Relaxed structures from a DFT study of interstitial Ni at the P core of the 30° Shockley partial in GaP (F-43m)

They can include metastable forms and reference structures, such as a clean host or a free molecule. Learned potentials proposed many of the starting structures, and made any amorphous part.

The defect in the perfect supercell (Ga288NiP288, charge -1), relaxed in r2SCAN:
577
Lattice="20.0321 -18.8864 0 20.0321 18.8864 0 0 0 15.4207" pbc="T T T"
P 20.035 -16.528 -0.001
Ga 22.26 -15.742 -0.001
P 15.584 -13.379 -0.001
P 22.26 -13.381 -0.001
Ga 17.809 -12.593 -0.001
Ga 24.485 -12.595 0
P 11.132 -10.232 -0.001
P 17.809 -10.232 -0.001
P 24.484 -10.235 0
Ga 13.357 -9.446 -0.001
Ga 20.035 -9.446 -0.001
P 13.357 -7.085 -0.001
Ga 8.906 -6.297 -0.001
Ga 15.583 -6.298 -0.001
Ga 28.91 -6.338 0.045
P 8.906 -3.937 -0.001
P 15.583 -3.938 -0.001
P 22.259 -3.937 -0.002
P 35.624 -3.945 0.016
Ga 11.132 -3.15 -0.001
Ga 4.455 -3.15 -0.001
Ga 31.191 -3.111 0.045
P 4.455 -0.789 -0.001
P 11.132 -0.79 -0.001
P 37.841 -0.79 -0.001
Ga 0.003 -0.003 -0.001
Ga 6.68 -0.002 -0.001
Ga 13.358 -0.004 -0.001
P 6.681 2.358 0
P 13.358 2.357 0
P 33.391 2.361 -0.001
Ga 8.906 3.145 0
Ga 15.584 3.144 -0.001
Ga 35.616 3.147 -0.001
P 8.906 5.506 -0.001
P 15.585 5.504 0
P 22.261 5.506 -0.001
Ga 11.135 6.287 0.003
Ga 17.81 6.292 -0.001
P 11.143 8.648 0.017
P 17.811 8.653 0
P 24.487 8.655 -0.001
Ga 13.371 9.429 0.009
Ga 20.036 9.441 -0.001
Ga 26.712 9.442 -0.001
P 13.381 11.785 0.011
P 20.037 11.802 0
P 26.713 11.802 -0.001
Ga 15.598 12.579 0.008
Ga 22.262 12.589 -0.001
P 22.262 14.95 -0.001
Ga 17.814 15.736 0.002
Ga 18.922 -15.742 1.927
P 18.922 -13.381 1.927
P 25.599 -13.381 1.927
Ga 14.471 -12.593 1.926
Ga 21.148 -12.594 1.927
P 14.47 -10.232 1.926
P 21.147 -10.233 1.927
P 27.825 -10.234 1.927
Ga 10.019 -9.445 1.926
Ga 16.696 -9.446 1.926
Ga 23.372 -9.446 1.927
P 10.019 -7.085 1.926
P 16.695 -7.085 1.926
P 23.37 -7.086 1.927
P 30.052 -7.101 1.948
Ga 12.245 -6.298 1.926
Ga 18.921 -6.298 1.926
Ga 25.594 -6.297 1.926
Ga 32.272 -6.295 1.916
P 5.568 -3.937 1.927
P 12.245 -3.938 1.926
P 18.921 -3.938 1.926
P 25.599 -3.937 1.925
P 32.291 -3.933 1.948
Ga 7.794 -3.15 1.927
Ga 14.47 -3.151 1.926
Ga 21.146 -3.15 1.925
Ga 34.513 -3.149 1.942
P 1.117 -0.789 1.927
P 7.793 -0.789 1.927
P 14.471 -0.79 1.926
P 21.147 -0.789 1.925
P 27.825 -0.789 1.925
P 34.503 -0.788 1.926
Ga 3.342 -0.003 1.927
Ga 10.019 -0.003 1.927
Ga 16.696 -0.004 1.926
Ga 23.372 -0.002 1.924
Ga 30.048 0.002 1.925
Ga 36.729 -0.002 1.927
P 3.342 2.358 1.927
P 10.019 2.357 1.927
P 16.697 2.357 1.927
P 23.373 2.359 1.925
P 30.05 2.362 1.926
P 36.729 2.359 1.926
Ga 5.568 3.145 1.927
Ga 12.246 3.142 1.928
Ga 18.922 3.145 1.926
Ga 25.598 3.147 1.925
Ga 32.277 3.147 1.926
P 12.247 5.501 1.93
P 18.923 5.505 1.927
P 25.599 5.508 1.926
P 32.277 5.507 1.926
Ga 7.793 6.292 1.927
Ga 14.474 6.287 1.931
Ga 21.148 6.293 1.926
Ga 27.825 6.294 1.926
P 14.478 8.645 1.936
P 21.149 8.654 1.927
P 27.825 8.655 1.926
Ga 10.021 9.43 1.942
Ga 16.701 9.437 1.931
Ga 23.374 9.442 1.926
P 16.707 11.798 1.935
P 23.375 11.802 1.927
Ga 18.929 12.588 1.931
Ga 25.6 12.589 1.926
P 18.927 14.949 1.93
Ga 21.151 15.736 1.928
Ga 27.828 -3.153 1.952
P 13.357 11.802 3.848
P 20.035 -16.528 3.854
Ga 22.261 -15.741 3.854
P 15.583 -13.38 3.854
P 22.261 -13.38 3.854
Ga 17.809 -12.594 3.854
Ga 24.487 -12.594 3.855
P 11.132 -10.232 3.854
P 17.808 -10.233 3.854
P 24.486 -10.233 3.855
Ga 13.357 -9.445 3.854
Ga 20.034 -9.446 3.854
Ga 26.712 -9.446 3.855
P 13.357 -7.085 3.854
P 20.032 -7.085 3.854
P 26.711 -7.085 3.852
Ga 8.906 -6.297 3.854
Ga 15.582 -6.298 3.854
Ga 22.258 -6.298 3.853
Ga 28.939 -6.306 3.865
P 8.906 -3.937 3.854
P 15.582 -3.938 3.854
P 22.258 -3.937 3.853
P 28.948 -3.944 3.864
P 35.625 -3.939 3.864
Ga 11.132 -3.15 3.854
Ga 17.808 -3.151 3.853
Ga 4.456 -3.149 3.855
Ga 24.483 -3.15 3.851
Ga 31.171 -3.148 3.865
P 4.455 -0.789 3.855
P 11.132 -0.79 3.854
P 17.809 -0.79 3.853
P 24.485 -0.789 3.852
P 31.163 -0.788 3.852
P 37.842 -0.789 3.855
Ga 0.003 -0.002 3.854
Ga 6.681 -0.002 3.855
Ga 13.358 -0.005 3.855
Ga 20.034 -0.003 3.853
Ga 26.711 0 3.851
Ga 33.389 -0.002 3.854
P 6.681 2.358 3.855
P 13.359 2.355 3.856
P 20.035 2.358 3.853
P 26.711 2.361 3.852
P 33.389 2.359 3.854
Ga 8.907 3.144 3.855
Ga 15.585 3.142 3.856
Ga 22.26 3.145 3.853
Ga 28.936 3.148 3.853
Ga 35.615 3.145 3.854
P 8.907 5.505 3.855
P 15.586 5.502 3.857
P 22.261 5.506 3.853
P 28.937 5.509 3.853
Ga 11.135 6.286 3.859
Ga 17.811 6.29 3.856
Ga 24.486 6.294 3.853
Ga 31.163 6.294 3.854
P 11.137 8.645 3.864
P 17.813 8.651 3.858
P 24.487 8.655 3.854
Ga 13.36 9.44 3.857
Ga 20.038 9.44 3.856
Ga 26.712 9.442 3.853
P 20.04 11.801 3.857
P 26.713 11.803 3.854
Ga 15.584 12.586 3.857
Ga 22.264 12.589 3.856
P 22.264 14.95 3.855
Ga 17.816 15.736 3.858
Ga 18.922 -15.742 5.782
P 18.922 -13.381 5.782
P 25.6 -13.381 5.782
Ga 14.47 -12.594 5.782
Ga 21.148 -12.594 5.782
P 14.47 -10.233 5.782
P 21.147 -10.233 5.782
P 27.826 -10.233 5.782
Ga 10.019 -9.445 5.782
Ga 16.696 -9.446 5.782
Ga 23.373 -9.446 5.782
P 10.019 -7.085 5.782
P 16.694 -7.086 5.781
P 23.371 -7.085 5.78
P 30.054 -7.089 5.787
Ga 12.245 -6.298 5.782
Ga 18.919 -6.298 5.78
Ga 25.596 -6.297 5.778
Ga 32.279 -6.3 5.78
P 5.569 -3.937 5.782
P 12.244 -3.938 5.782
P 18.92 -3.938 5.781
P 25.597 -3.936 5.778
P 32.281 -3.938 5.786
Ga 7.795 -3.15 5.782
Ga 14.47 -3.152 5.781
Ga 34.506 -3.15 5.787
Ga 21.144 -3.15 5.78
Ga 27.823 -3.149 5.782
P 1.117 -0.789 5.782
P 7.794 -0.79 5.782
P 14.471 -0.791 5.782
P 21.146 -0.789 5.78
P 27.823 -0.788 5.778
P 34.503 -0.79 5.782
Ga 3.343 -0.002 5.782
Ga 10.02 -0.003 5.782
Ga 16.696 -0.004 5.781
Ga 23.371 -0.001 5.779
Ga 30.049 0 5.778
Ga 36.729 -0.003 5.782
P 3.342 2.358 5.782
P 10.02 2.357 5.782
P 16.697 2.356 5.783
P 23.372 2.36 5.78
P 30.049 2.361 5.78
P 36.728 2.358 5.782
Ga 5.568 3.145 5.782
Ga 12.246 3.142 5.784
Ga 18.922 3.144 5.781
Ga 25.597 3.148 5.779
Ga 32.276 3.146 5.781
P 12.247 5.502 5.785
P 18.924 5.505 5.783
P 25.598 5.509 5.78
P 32.276 5.506 5.781
Ga 7.794 6.293 5.782
Ga 14.472 6.291 5.783
Ga 21.148 6.293 5.782
Ga 27.824 6.296 5.78
P 14.473 8.653 5.784
P 21.15 8.653 5.783
P 27.825 8.656 5.781
Ga 10.021 9.437 5.788
Ga 16.698 9.44 5.784
Ga 23.375 9.442 5.782
P 16.698 11.8 5.784
P 23.376 11.802 5.783
Ga 18.924 12.588 5.783
Ga 25.602 12.589 5.782
P 18.927 14.949 5.785
Ga 21.152 15.736 5.784
P 20.035 -16.528 7.71
Ga 22.261 -15.741 7.709
P 15.583 -13.381 7.709
P 22.261 -13.38 7.71
Ga 17.808 -12.594 7.709
Ga 24.487 -12.593 7.71
P 11.132 -10.232 7.709
P 17.808 -10.233 7.709
P 24.486 -10.232 7.709
Ga 13.357 -9.445 7.709
Ga 20.034 -9.446 7.709
Ga 26.712 -9.445 7.709
P 13.357 -7.085 7.709
P 20.031 -7.085 7.708
P 26.71 -7.084 7.705
Ga 8.906 -6.297 7.71
Ga 15.582 -6.298 7.709
Ga 22.256 -6.298 7.706
Ga 28.936 -6.297 7.705
P 8.906 -3.937 7.71
P 15.582 -3.938 7.709
P 22.257 -3.937 7.707
P 28.936 -3.936 7.707
P 35.619 -3.938 7.714
Ga 11.132 -3.15 7.71
Ga 17.807 -3.151 7.708
Ga 4.456 -3.15 7.71
Ga 24.484 -3.149 7.705
Ga 31.162 -3.149 7.704
P 4.455 -0.789 7.71
P 11.132 -0.79 7.71
P 17.808 -0.791 7.709
P 24.484 -0.788 7.705
P 31.162 -0.787 7.705
P 37.842 -0.789 7.71
Ga 0.003 -0.002 7.71
Ga 6.681 -0.002 7.71
Ga 13.358 -0.005 7.71
Ga 20.034 -0.003 7.708
Ga 26.71 0 7.704
Ga 33.388 -0.002 7.708
P 6.681 2.358 7.71
P 13.359 2.355 7.711
P 20.035 2.358 7.709
P 26.71 2.361 7.706
P 33.389 2.359 7.709
Ga 8.907 3.145 7.71
Ga 15.585 3.143 7.71
Ga 22.26 3.146 7.708
Ga 28.935 3.15 7.706
Ga 35.615 3.145 7.709
P 8.907 5.505 7.71
P 15.585 5.504 7.71
P 22.261 5.507 7.709
P 28.937 5.51 7.707
Ga 11.134 6.29 7.712
Ga 17.811 6.291 7.71
Ga 24.486 6.295 7.708
Ga 31.163 6.294 7.709
P 11.134 8.65 7.714
P 17.812 8.652 7.711
P 24.487 8.656 7.709
Ga 13.36 9.439 7.712
Ga 20.037 9.44 7.71
Ga 26.712 9.442 7.709
P 13.36 11.8 7.708
P 20.038 11.801 7.71
P 26.713 11.803 7.71
Ga 15.586 12.587 7.711
Ga 22.262 12.589 7.71
P 22.264 14.95 7.711
Ga 17.812 15.736 7.711
Ga 18.922 -15.742 9.637
P 18.922 -13.381 9.637
P 25.6 -13.38 9.637
Ga 14.471 -12.594 9.637
Ga 21.148 -12.594 9.637
P 14.47 -10.233 9.637
P 21.147 -10.233 9.637
P 27.825 -10.232 9.637
Ga 10.019 -9.445 9.637
Ga 16.696 -9.447 9.637
Ga 23.373 -9.446 9.637
P 10.019 -7.084 9.637
P 16.695 -7.086 9.637
P 23.367 -7.085 9.633
P 30.049 -7.086 9.625
Ga 12.245 -6.298 9.637
Ga 18.92 -6.299 9.636
Ga 25.59 -6.296 9.629
Ga 32.271 -6.293 9.629
P 5.569 -3.937 9.638
P 12.245 -3.938 9.637
P 18.919 -3.938 9.635
P 25.595 -3.935 9.631
P 32.277 -3.935 9.624
Ga 7.794 -3.15 9.637
Ga 14.47 -3.151 9.637
Ga 21.143 -3.15 9.633
Ga 27.822 -3.147 9.635
Ga 34.503 -3.15 9.639
P 1.117 -0.789 9.637
P 7.794 -0.79 9.637
P 14.471 -0.791 9.637
P 21.146 -0.789 9.635
P 27.821 -0.785 9.631
P 34.502 -0.789 9.636
Ga 3.342 -0.002 9.637
Ga 10.019 -0.003 9.637
Ga 16.696 -0.004 9.636
Ga 23.371 -0.001 9.633
Ga 30.045 0.006 9.628
Ga 36.729 -0.003 9.637
P 3.342 2.358 9.637
P 10.02 2.357 9.637
P 16.697 2.357 9.637
P 23.372 2.36 9.635
P 30.048 2.365 9.632
P 36.728 2.358 9.637
Ga 5.568 3.145 9.637
Ga 12.246 3.143 9.638
Ga 18.922 3.145 9.637
Ga 25.597 3.15 9.633
Ga 32.276 3.146 9.636
P 12.247 5.503 9.638
P 18.923 5.505 9.637
P 25.598 5.51 9.635
P 32.277 5.507 9.636
Ga 7.793 6.293 9.637
Ga 14.472 6.29 9.637
Ga 21.148 6.293 9.637
Ga 27.825 6.295 9.636
P 14.474 8.65 9.637
P 21.149 8.654 9.638
P 27.825 8.656 9.637
Ga 10.019 9.44 9.64
Ga 16.699 9.439 9.638
Ga 23.374 9.441 9.637
P 16.701 11.8 9.637
P 23.375 11.802 9.637
Ga 18.925 12.588 9.637
Ga 25.601 12.589 9.637
P 18.925 14.949 9.638
Ga 21.151 15.736 9.637
Ga 28.926 -6.308 11.545
Ga 31.169 -3.135 11.544
P 13.363 11.798 11.547
P 20.035 -16.528 11.565
Ga 22.261 -15.741 11.565
P 15.583 -13.38 11.564
P 22.261 -13.381 11.565
Ga 17.809 -12.594 11.565
Ga 24.486 -12.594 11.565
P 11.132 -10.232 11.565
P 17.809 -10.233 11.565
P 24.487 -10.233 11.565
Ga 13.357 -9.445 11.564
Ga 20.034 -9.446 11.564
Ga 26.713 -9.445 11.564
P 13.357 -7.085 11.565
P 20.032 -7.085 11.563
P 26.699 -7.085 11.554
Ga 8.906 -6.297 11.565
Ga 15.583 -6.298 11.565
Ga 22.258 -6.298 11.562
P 8.906 -3.937 11.565
P 15.583 -3.938 11.565
P 22.253 -3.937 11.56
P 28.938 -3.937 11.565
P 35.617 -3.938 11.567
Ga 11.132 -3.15 11.565
Ga 17.809 -3.151 11.564
Ga 4.455 -3.15 11.565
Ga 24.477 -3.148 11.555
P 4.455 -0.789 11.565
P 11.132 -0.79 11.565
P 17.809 -0.79 11.564
P 24.483 -0.787 11.559
P 31.159 -0.776 11.553
P 37.842 -0.789 11.565
Ga 0.003 -0.002 11.564
Ga 6.68 -0.002 11.565
Ga 13.358 -0.004 11.565
Ga 20.035 -0.003 11.563
Ga 26.707 0.006 11.555
Ga 33.389 -0.003 11.564
P 6.68 2.358 11.565
P 13.358 2.357 11.566
P 20.035 2.358 11.564
P 26.709 2.365 11.56
P 33.39 2.359 11.564
Ga 8.906 3.145 11.565
Ga 15.584 3.143 11.565
Ga 22.261 3.145 11.563
Ga 28.936 3.148 11.562
Ga 35.615 3.146 11.564
P 8.906 5.505 11.565
P 15.585 5.504 11.565
P 22.261 5.506 11.564
P 28.937 5.509 11.563
Ga 11.133 6.291 11.564
Ga 17.811 6.292 11.565
Ga 24.486 6.294 11.564
Ga 31.163 6.294 11.564
P 11.133 8.652 11.568
P 17.811 8.652 11.566
P 24.487 8.655 11.565
Ga 13.359 9.437 11.563
Ga 20.036 9.44 11.565
Ga 26.712 9.442 11.564
P 20.037 11.801 11.565
P 26.713 11.802 11.565
Ga 15.588 12.589 11.563
Ga 22.262 12.589 11.565
P 22.262 14.95 11.565
Ga 17.811 15.736 11.564
Ga 18.923 -15.741 13.492
P 18.922 -13.38 13.492
P 25.599 -13.382 13.493
Ga 14.471 -12.593 13.492
Ga 21.148 -12.594 13.492
P 14.47 -10.233 13.492
P 21.148 -10.233 13.492
P 27.826 -10.233 13.493
Ga 10.019 -9.446 13.492
Ga 16.696 -9.446 13.492
Ga 23.373 -9.446 13.492
P 10.019 -7.085 13.492
P 16.696 -7.085 13.492
P 23.37 -7.085 13.49
P 30.034 -7.109 13.462
Ga 12.245 -6.298 13.492
Ga 18.921 -6.298 13.492
Ga 25.594 -6.293 13.48
Ga 32.333 -6.338 13.492
P 5.568 -3.937 13.492
P 12.245 -3.937 13.492
P 18.921 -3.938 13.492
P 25.584 -3.934 13.482
P 32.292 -3.913 13.462
Ga 7.794 -3.15 13.492
Ga 14.47 -3.151 13.492
Ga 21.146 -3.15 13.491
Ga 34.526 -3.154 13.511
Ga 27.802 -3.133 13.485
P 1.116 -0.789 13.492
P 7.794 -0.789 13.492
P 14.471 -0.79 13.492
P 21.147 -0.79 13.491
P 27.817 -0.775 13.482
P 34.503 -0.79 13.492
Ga 3.342 -0.003 13.492
Ga 10.019 -0.003 13.492
Ga 16.696 -0.004 13.492
Ga 23.373 -0.002 13.489
Ga 30.044 0.001 13.48
Ga 36.728 -0.002 13.492
P 3.342 2.358 13.492
P 10.02 2.358 13.492
P 16.697 2.357 13.492
P 23.373 2.359 13.491
P 30.049 2.362 13.489
P 36.729 2.359 13.492
Ga 5.567 3.144 13.493
Ga 12.245 3.144 13.493
Ga 18.922 3.145 13.492
Ga 25.599 3.147 13.491
Ga 32.277 3.146 13.491
P 12.245 5.505 13.493
P 18.923 5.505 13.493
P 25.599 5.507 13.492
P 32.277 5.507 13.492
Ga 7.792 6.292 13.492
Ga 14.471 6.291 13.492
Ga 21.148 6.293 13.492
Ga 27.825 6.294 13.491
P 14.472 8.652 13.492
P 21.149 8.654 13.493
P 27.825 8.655 13.492
Ga 10.03 9.418 13.512
Ga 16.698 9.44 13.493
Ga 23.374 9.441 13.492
P 16.699 11.8 13.492
P 23.375 11.802 13.492
Ga 18.924 12.588 13.492
Ga 25.6 12.589 13.492
P 18.923 14.949 13.493
Ga 21.149 15.736 13.493
Ni 30.419 -4.986 14.126
Ga 26.71 -9.449 15.418
P 20.034 -7.085 15.419
P 26.694 -7.088 15.413
Ga 22.26 -6.298 15.419
P 28.905 -3.914 15.415
Ga 17.808 -3.151 15.419
Ga 24.486 -3.15 15.417
P 17.809 -0.79 15.419
P 24.486 -0.789 15.417
P 31.16 -0.772 15.412
Ga 20.035 -0.003 15.419
Ga 26.711 -0.002 15.417
Ga 33.391 0.001 15.418
P 20.035 2.358 15.419
P 26.711 2.36 15.419
Ga 22.261 3.145 15.419
Ga 28.937 3.146 15.418
P 28.938 5.507 15.419
Ga 24.486 6.294 15.419
Ga 31.163 6.293 15.419
